Relaxed point defects in HfTi3N4 (Cmmm)

Each is one defect in a periodic cell, named by the atoms that it adds and removes. Nearby atoms may have rearranged, and its site needn't be the most stable one. Unless it was free, the lattice is the bulk crystal's, which may come from another functional.

O in place of one N atom (Hf12N47OTi36), relaxed in r2SCAN:
96
Lattice="6.0981 -8.6307 0 6.0981 8.6307 0 -6.0981 0 9.1806" pbc="T T T"
O 6.098 -6.455 0
Ti 6.098 -4.221 0
N 6.098 -2.19 0
N 3.05 -2.127 0
N 9.146 -2.127 0
Ti 3.043 0.016 0
Hf 6.098 -0.021 0
Ti 9.154 0.016 0
N 3.034 2.122 0
N 9.162 2.122 0
N 6.098 2.187 0
Hf 3.043 4.304 0
Ti 6.098 4.333 0
Hf 9.154 4.304 0
N 6.098 6.447 0
Hf 6.098 8.594 0
N 4.623 -4.332 1.523
N 7.574 -4.332 1.523
Ti 4.573 -2.168 1.535
Ti 7.623 -2.168 1.535
Ti 1.53 -2.149 1.538
N 1.564 0.006 1.525
N 4.53 0 1.532
N 7.666 0 1.532
N 10.632 0.006 1.525
Ti 4.586 2.166 1.514
Ti 7.61 2.166 1.514
N 4.617 4.323 1.531
N 7.579 4.323 1.531
Ti 4.568 6.482 1.538
Ti 4.49 -6.489 1.614
Ti 1.609 2.142 1.614
Ti 6.098 -4.323 3.043
N 3.03 -6.505 3.065
Hf 3.053 -4.306 3.059
N 0 -2.188 3.063
N 6.098 -2.191 3.059
N 3.051 -2.124 3.065
Hf 0 0.005 3.056
Ti 3.039 -0.008 3.053
Hf 6.098 0.003 3.061
Ti 9.157 -0.008 3.053
N 3.068 2.126 3.065
N 0 2.187 3.06
N 6.098 2.191 3.053
Hf 3.045 4.325 3.059
Ti 6.098 4.311 3.062
N 3.047 6.506 3.065
Ti 1.537 -6.471 4.57
N 1.48 -4.314 4.59
N 4.618 -4.314 4.591
Ti -1.519 -2.158 4.592
Ti 1.519 -2.158 4.592
Ti 4.579 -2.158 4.589
Ti 7.617 -2.158 4.589
N -1.567 -0.003 4.591
N 1.567 -0.003 4.591
N 4.531 -0.003 4.59
N 7.665 -0.003 4.59
Ti -1.537 2.16 4.61
Ti 1.537 2.16 4.61
Ti 4.561 2.16 4.57
N 1.48 4.316 4.591
N 4.618 4.316 4.59
N 3.068 -6.505 6.115
Ti 0 -4.323 6.138
Hf 3.045 -4.306 6.122
N 0 -2.191 6.122
N 6.098 -2.188 6.118
N 3.047 -2.124 6.116
Ti -3.059 -0.008 6.128
Hf 0 0.003 6.119
Ti 3.059 -0.008 6.128
Hf 6.098 0.005 6.124
N 3.03 2.126 6.115
N 0 2.191 6.128
N 6.098 2.187 6.12
Ti 0 4.311 6.119
Hf 3.053 4.325 6.122
N 3.051 6.506 6.116
Ti 1.609 -6.489 7.567
Ti -1.525 -2.168 7.646
Ti 1.525 -2.168 7.646
Ti 4.568 -2.149 7.643
N -1.568 0 7.649
N 1.568 0 7.649
Ti 4.49 2.142 7.567
N -1.481 4.323 7.65
N 1.481 4.323 7.65
Ti 1.53 6.482 7.643
N -1.475 -4.332 7.658
N 1.475 -4.332 7.658
N -4.534 0.006 7.655
N 4.534 0.006 7.655
Ti -1.512 2.166 7.667
Ti 1.512 2.166 7.667

Cl in place of one N atom (ClHf12N47Ti36), relaxed in r2SCAN:
96
Lattice="6.0981 -8.6307 0 6.0981 8.6307 0 -6.0981 0 9.1806" pbc="T T T"
Cl 6.101 -6.385 0.001
Hf 3.067 -4.332 0.001
Ti 6.101 -4.026 0.001
N 3.051 -2.128 0.001
N 6.101 -2.093 0.001
N 9.15 -2.128 0.001
Ti 3.043 0.02 0.001
Hf 6.101 0.004 0.001
Ti 9.159 0.02 0.001
N 3.044 2.118 0.001
N 9.158 2.118 0.001
N 6.1 2.2 0.001
Hf 3.036 4.298 0.001
Ti 6.101 4.332 0.001
N 6.1 6.371 0.001
Hf 6.101 8.412 0.001
N 4.623 -4.317 1.527
N 7.579 -4.317 1.527
Ti 4.573 -2.144 1.535
Ti 7.628 -2.144 1.535
N 1.571 -0.009 1.527
N 4.535 0.015 1.539
N 7.667 0.015 1.539
N 10.63 -0.009 1.527
Ti 4.6 2.176 1.522
Ti 7.601 2.176 1.521
N 4.62 4.318 1.534
N 7.582 4.318 1.534
Ti 1.545 -2.168 1.56
Ti 4.557 6.464 1.56
Ti 4.375 -6.521 1.712
Ti 1.728 2.111 1.712
Ti 6.101 -4.32 3.033
Hf 0.003 0.006 3.048
N 2.988 -6.504 3.106
Hf 3.049 -4.293 3.066
N 0.003 -2.192 3.071
N 6.101 -2.186 3.057
N 3.06 -2.123 3.071
Ti 3.044 -0.017 3.061
Hf 6.101 0.007 3.068
Ti 9.157 -0.017 3.061
N 3.116 2.126 3.106
N 0.002 2.183 3.053
N 6.101 2.195 3.065
Hf 3.054 4.337 3.066
Ti 6.101 4.31 3.068
N 3.043 6.508 3.071
Ti 1.55 -6.469 4.558
N 1.479 -4.31 4.598
N 4.625 -4.311 4.584
Ti -1.51 -2.158 4.593
Ti 1.516 -2.158 4.593
Ti 4.588 -2.158 4.59
Ti 7.614 -2.158 4.589
N -1.56 -0.008 4.586
N 1.565 -0.008 4.586
N 4.538 -0.008 4.596
N 7.663 -0.008 4.596
Ti -1.544 2.162 4.626
Ti 1.549 2.161 4.625
Ti 4.553 2.162 4.556
N 1.479 4.32 4.584
N 4.625 4.32 4.599
N 3.116 -6.504 6.077
Ti 0.003 -4.32 6.149
Hf 3.055 -4.293 6.116
N 0.003 -2.186 6.126
N 6.101 -2.192 6.112
N 3.043 -2.123 6.112
Ti -3.054 -0.017 6.122
Hf 0.002 0.007 6.114
Ti 3.059 -0.017 6.121
Hf 6.101 0.006 6.135
N 2.988 2.126 6.077
N 0.003 2.195 6.118
N 6.1 2.183 6.13
Ti 0.003 4.31 6.114
Hf 3.049 4.337 6.116
N 3.06 6.508 6.112
Ti 1.728 -6.52 7.471
Ti 4.375 2.11 7.471
Ti 4.557 -2.167 7.623
Ti -1.525 -2.144 7.648
Ti 1.53 -2.144 7.647
N -1.563 0.015 7.644
N 1.568 0.015 7.643
N -1.478 4.318 7.648
N 1.484 4.318 7.648
Ti 1.545 6.463 7.622
N -1.475 -4.317 7.655
N 1.481 -4.317 7.655
N -4.527 -0.009 7.655
N 4.532 -0.009 7.656
Ti -1.497 2.176 7.661
Ti 1.503 2.177 7.662

P in place of one N atom (Hf12N47PTi36), relaxed in r2SCAN:
96
Lattice="6.0981 -8.6307 0 6.0981 8.6307 0 -6.0981 0 9.1806" pbc="T T T"
P 6.098 -6.384 0
Hf 3.062 -4.325 0
Hf 9.134 -4.325 0
Ti 6.098 -4.1 0
N 3.051 -2.131 0
N 6.098 -2.108 0
N 9.146 -2.131 0
Ti 3.052 0.002 0
Hf 6.098 0.014 0
Ti 9.145 0.002 0
N 3.089 2.116 0
N 9.107 2.116 0
N 6.098 2.199 0
Ti 6.098 4.312 0
N 6.098 6.376 0
Hf 6.098 8.491 0
N 4.606 -4.285 1.545
N 7.59 -4.285 1.545
Ti 1.534 -2.168 1.546
Ti 4.57 -2.141 1.536
Ti 7.626 -2.141 1.536
N 1.583 -0.031 1.54
N 4.531 0.012 1.537
N 7.665 0.012 1.537
N 10.613 -0.031 1.54
Ti 4.588 2.168 1.529
Ti 7.608 2.168 1.529
N 4.615 4.313 1.531
N 7.582 4.313 1.531
Ti 4.564 6.462 1.546
Ti 4.45 -6.52 1.634
Ti 1.648 2.11 1.634
N 3.009 -6.504 3.096
Hf 3.047 -4.306 3.065
Ti 6.098 -4.307 3.053
N 0 -2.194 3.064
N 6.098 -2.186 3.059
N 3.053 -2.126 3.067
Hf 0 -0.002 3.056
Ti 3.051 -0.014 3.068
Hf 6.098 0 3.066
Ti 9.146 -0.014 3.068
N 3.089 2.126 3.096
N 0 2.185 3.089
N 6.098 2.191 3.061
Hf 3.052 4.325 3.065
Ti 6.098 4.313 3.066
N 3.045 6.505 3.067
N 1.478 -4.314 4.595
N 4.62 -4.314 4.585
Ti -1.517 -2.159 4.591
Ti 1.517 -2.159 4.591
Ti 4.581 -2.159 4.589
Ti 7.615 -2.159 4.589
N -1.565 -0.005 4.585
N 1.565 -0.005 4.585
N 4.533 -0.005 4.596
N 7.663 -0.005 4.596
Ti -1.528 2.159 4.609
Ti 1.528 2.159 4.609
Ti 4.57 2.159 4.572
Ti 7.627 2.159 4.572
N 1.478 4.317 4.585
N 4.62 4.317 4.595
N 3.089 -6.504 6.084
Ti 0 -4.307 6.128
Hf 3.052 -4.306 6.116
N 0 -2.186 6.122
N 6.098 -2.194 6.116
N 3.045 -2.126 6.113
Ti -3.048 -0.014 6.113
Hf 0 0 6.115
Ti 3.048 -0.014 6.113
Hf 6.098 -0.002 6.125
N 3.009 2.126 6.084
N 0 2.191 6.12
N 6.098 2.185 6.091
Ti 0 4.313 6.114
Hf 3.047 4.325 6.116
N 3.053 6.505 6.113
Ti 1.648 -6.52 7.546
Ti 4.45 2.11 7.546
N -1.492 -4.285 7.636
N 1.492 -4.285 7.636
Ti 4.564 -2.168 7.635
Ti -1.528 -2.141 7.645
Ti 1.528 -2.141 7.645
N -4.515 -0.031 7.641
N -1.567 0.012 7.644
N 1.567 0.012 7.644
N 4.515 -0.031 7.641
N -1.483 4.313 7.649
N 1.483 4.313 7.649
Ti 1.534 6.462 7.635
Ti -1.51 2.168 7.652
Ti 1.51 2.168 7.652

B in place of one N atom (BHf12N47Ti36), relaxed in r2SCAN:
96
Lattice="6.0981 -8.6307 0 6.0981 8.6307 0 -6.0981 0 9.1806" pbc="T T T"
B 6.101 -6.422 0.001
Hf 3.054 -4.313 0.001
Ti 6.101 -4.286 0.001
N 6.101 -2.165 0.001
N 3.051 -2.125 0.001
N 9.151 -2.125 0.001
Ti 3.056 -0.006 0.001
Hf 6.101 0.016 0.001
Ti 9.145 -0.007 0.001
N 3.068 2.127 0.001
N 9.134 2.127 0.001
N 6.101 2.194 0.001
Hf 3.049 4.317 0.001
Ti 6.101 4.299 0.001
N 6.101 6.417 0.001
Hf 6.101 8.606 0.001
Ti 4.586 -6.471 1.523
N 4.612 -4.299 1.539
N 7.589 -4.299 1.539
Ti 1.529 -2.162 1.53
Ti 4.571 -2.149 1.531
Ti 7.63 -2.148 1.531
N 1.58 -0.011 1.539
N 4.533 0.004 1.532
N 7.668 0.004 1.532
N 10.622 -0.011 1.539
Ti 1.517 2.159 1.523
Ti 4.581 2.159 1.538
Ti 7.622 2.158 1.536
N 4.619 4.313 1.531
N 7.583 4.313 1.531
Ti 4.575 6.468 1.53
N 3.042 -6.504 3.073
Hf 3.048 -4.316 3.064
Ti 6.101 -4.306 3.069
N 0.003 -2.19 3.059
N 6.101 -2.187 3.062
N 3.051 -2.125 3.061
Hf 0.003 -0.001 3.058
Ti 3.057 0.003 3.067
Hf 6.1 -0.001 3.063
Ti 9.144 0.003 3.067
N 3.061 2.127 3.073
N 0.003 2.192 3.065
N 6.101 2.19 3.066
Hf 3.055 4.314 3.064
Ti 6.1 4.318 3.063
N 3.052 6.506 3.061
N 1.483 -4.315 4.593
N 4.62 -4.315 4.589
Ti -1.522 -2.155 4.589
Ti 1.527 -2.156 4.589
Ti 4.575 -2.155 4.594
N -1.565 0.002 4.589
N 1.57 0.002 4.589
N 4.533 0.002 4.594
N 7.668 0.002 4.594
Ti -1.51 2.157 4.584
Ti 1.515 2.158 4.584
Ti 4.587 2.157 4.599
Ti 7.613 2.157 4.598
N 1.483 4.316 4.589
N 4.62 4.316 4.593
Ti 1.528 6.475 4.594
N 3.061 -6.504 6.109
Ti 0.003 -4.306 6.113
Hf 3.055 -4.316 6.119
N 0.002 -2.187 6.12
N 6.101 -2.19 6.123
N 3.052 -2.125 6.121
Ti -3.041 0.003 6.116
Hf 0.003 -0.001 6.12
Ti 3.046 0.003 6.115
Hf 6.101 -0.001 6.125
N 3.042 2.127 6.11
N 0.003 2.19 6.117
N 6.101 2.192 6.117
Ti 0.002 4.318 6.12
Hf 3.049 4.314 6.118
N 3.051 6.506 6.122
N -1.486 -4.299 7.643
N 1.491 -4.299 7.644
N -4.518 -0.011 7.644
N 4.524 -0.011 7.644
Ti -1.518 2.159 7.645
Ti 1.523 2.158 7.646
Ti 1.517 -6.472 7.659
Ti 4.576 -2.163 7.653
Ti -1.527 -2.149 7.652
Ti 1.532 -2.148 7.651
N -1.564 0.004 7.65
N 1.57 0.004 7.65
Ti 4.586 2.159 7.659
N -1.479 4.313 7.651
N 1.485 4.313 7.651
Ti 1.528 6.468 7.653

C in place of one N atom (CHf12N47Ti36), relaxed in r2SCAN:
96
Lattice="6.0981 -8.6307 0 6.0981 8.6307 0 -6.0981 0 9.1806" pbc="T T T"
C 6.098 -6.435 0
Hf 3.048 -4.312 0
Ti 6.098 -4.322 0
N 6.098 -2.178 0
N 3.048 -2.125 0
N 9.148 -2.125 0
Ti 3.052 -0.007 0
Hf 6.098 0.011 0
Ti 9.144 -0.007 0
N 3.056 2.127 0
N 9.141 2.127 0
N 6.098 2.192 0
Hf 3.05 4.318 0
Ti 6.098 4.303 0
N 6.098 6.427 0
Hf 6.098 8.626 0
Ti 4.6 -6.469 1.504
N 4.613 -4.307 1.534
N 7.583 -4.307 1.534
Ti 1.524 -2.163 1.528
Ti 4.571 -2.151 1.529
Ti 7.625 -2.151 1.529
N 1.573 -0.006 1.535
N 4.53 0.002 1.53
N 7.666 0.002 1.53
N 10.624 -0.006 1.535
Ti 1.498 2.162 1.504
Ti 4.575 2.156 1.537
Ti 7.622 2.156 1.537
N 4.617 4.312 1.53
N 7.579 4.312 1.53
Ti 4.574 6.467 1.528
N 3.049 -6.505 3.065
Hf 3.046 -4.318 3.062
Ti 6.098 -4.311 3.068
N 0 -2.191 3.059
N 6.098 -2.189 3.061
N 3.049 -2.126 3.059
Hf 0 -0.002 3.06
Ti 3.054 0.002 3.065
Hf 6.098 -0.001 3.061
Ti 9.142 0.002 3.065
N 3.05 2.126 3.065
N 0 2.19 3.059
N 6.098 2.189 3.065
Hf 3.052 4.312 3.062
Ti 6.098 4.316 3.061
N 3.05 6.505 3.059
N 1.481 -4.316 4.592
N 4.617 -4.316 4.589
Ti 1.526 -2.157 4.589
Ti 4.572 -2.157 4.592
N -1.568 0.001 4.589
N 1.568 0.001 4.589
N 4.53 0.001 4.591
N 7.666 0.001 4.591
Ti -1.518 2.156 4.584
Ti 1.518 2.156 4.584
Ti 4.58 2.156 4.597
Ti 7.616 2.156 4.597
N 1.481 4.315 4.589
N 4.617 4.315 4.592
Ti 1.526 6.473 4.592
Ti 4.572 6.473 4.589
N 3.05 -6.505 6.116
Ti 0 -4.311 6.112
Hf 3.052 -4.318 6.118
N 0 -2.189 6.12
N 6.098 -2.191 6.121
N 3.05 -2.126 6.122
Ti -3.044 0.002 6.116
Hf 0 -0.001 6.12
Ti 3.044 0.002 6.116
Hf 6.098 -0.002 6.12
N 3.049 2.126 6.116
N 0 2.189 6.115
N 6.098 2.19 6.122
Ti 0 4.316 6.12
Hf 3.046 4.312 6.118
N 3.049 6.505 6.122
N -1.485 -4.307 7.646
N 1.485 -4.307 7.646
N -4.526 -0.006 7.646
N 4.526 -0.006 7.646
Ti -1.524 2.156 7.644
Ti 1.524 2.156 7.644
Ti 1.498 -6.469 7.676
Ti -1.527 -2.151 7.652
Ti 1.527 -2.151 7.652
Ti 4.574 -2.163 7.652
N -1.568 0.002 7.651
N 1.568 0.002 7.651
Ti 4.6 2.162 7.676
N -1.481 4.312 7.651
N 1.481 4.312 7.651
Ti 1.524 6.467 7.652

Se in place of one N atom (Hf12N47SeTi36), relaxed in r2SCAN:
96
Lattice="6.0981 -8.6307 0 6.0981 8.6307 0 -6.0981 0 9.1806" pbc="T T T"
Se 6.098 -6.371 0
Hf 3.067 -4.334 0
Hf 9.129 -4.334 0
Ti 6.098 -4.014 0
N 3.05 -2.132 0
N 6.098 -2.073 0
N 9.146 -2.132 0
Ti 3.044 0.014 0
Hf 6.098 0.016 0
Ti 9.152 0.014 0
N 3.074 2.114 0
N 9.122 2.114 0
N 6.098 2.204 0
Ti 6.098 4.322 0
N 6.098 6.356 0
Hf 6.098 8.421 0
N 4.61 -4.293 1.538
N 7.586 -4.293 1.538
Ti 4.572 -2.135 1.533
Ti 7.624 -2.135 1.533
N 1.58 -0.031 1.534
N 4.533 0.017 1.54
N 7.663 0.017 1.54
N 10.617 -0.031 1.534
Ti 4.599 2.175 1.527
Ti 7.597 2.175 1.527
N 4.615 4.314 1.533
N 7.581 4.314 1.533
Ti 1.541 -2.173 1.557
Ti 4.557 6.458 1.557
Ti 4.379 -6.542 1.698
Ti 1.719 2.089 1.698
Ti 6.098 -4.314 3.037
Hf 0 0.001 3.05
N 2.984 -6.504 3.11
Hf 3.046 -4.297 3.067
N 0 -2.195 3.07
N 6.098 -2.184 3.056
N 3.057 -2.126 3.07
Ti 3.046 -0.019 3.067
Hf 6.098 0.004 3.07
Ti 9.15 -0.019 3.067
N 3.114 2.127 3.11
N 0 2.181 3.074
N 6.098 2.193 3.067
Hf 3.053 4.334 3.067
Ti 6.098 4.31 3.07
N 3.041 6.505 3.07
Ti 1.543 -6.471 4.559
N 1.476 -4.313 4.599
N 4.623 -4.313 4.582
Ti -1.514 -2.16 4.593
Ti 1.514 -2.16 4.593
Ti 4.584 -2.16 4.588
Ti 7.612 -2.16 4.588
N -1.562 -0.01 4.584
N 1.562 -0.01 4.584
N 4.536 -0.01 4.597
N 7.66 -0.01 4.597
Ti -1.543 2.16 4.622
Ti 1.543 2.16 4.622
Ti 4.555 2.16 4.559
N 1.476 4.318 4.582
N 4.623 4.318 4.599
N 3.114 -6.504 6.071
Ti 0 -4.314 6.143
Hf 3.053 -4.297 6.114
N 0 -2.184 6.125
N 6.098 -2.195 6.111
N 3.041 -2.126 6.111
Ti -3.052 -0.019 6.113
Hf 0 0.004 6.111
Ti 3.052 -0.019 6.113
Hf 6.098 0.001 6.131
N 2.984 2.127 6.071
N 0 2.193 6.113
N 6.098 2.181 6.107
Ti 0 4.31 6.111
Hf 3.046 4.334 6.114
N 3.057 6.505 6.111
Ti 1.719 -6.542 7.482
Ti 4.379 2.089 7.482
N -1.488 -4.293 7.643
N 1.488 -4.293 7.643
Ti 4.557 -2.173 7.624
Ti -1.526 -2.135 7.648
Ti 1.526 -2.135 7.648
N -4.519 -0.031 7.647
N -1.565 0.017 7.641
N 1.565 0.017 7.641
N 4.519 -0.031 7.647
N -1.483 4.314 7.648
N 1.483 4.314 7.648
Ti 1.541 6.458 7.624
Ti -1.499 2.175 7.654
Ti 1.499 2.175 7.654
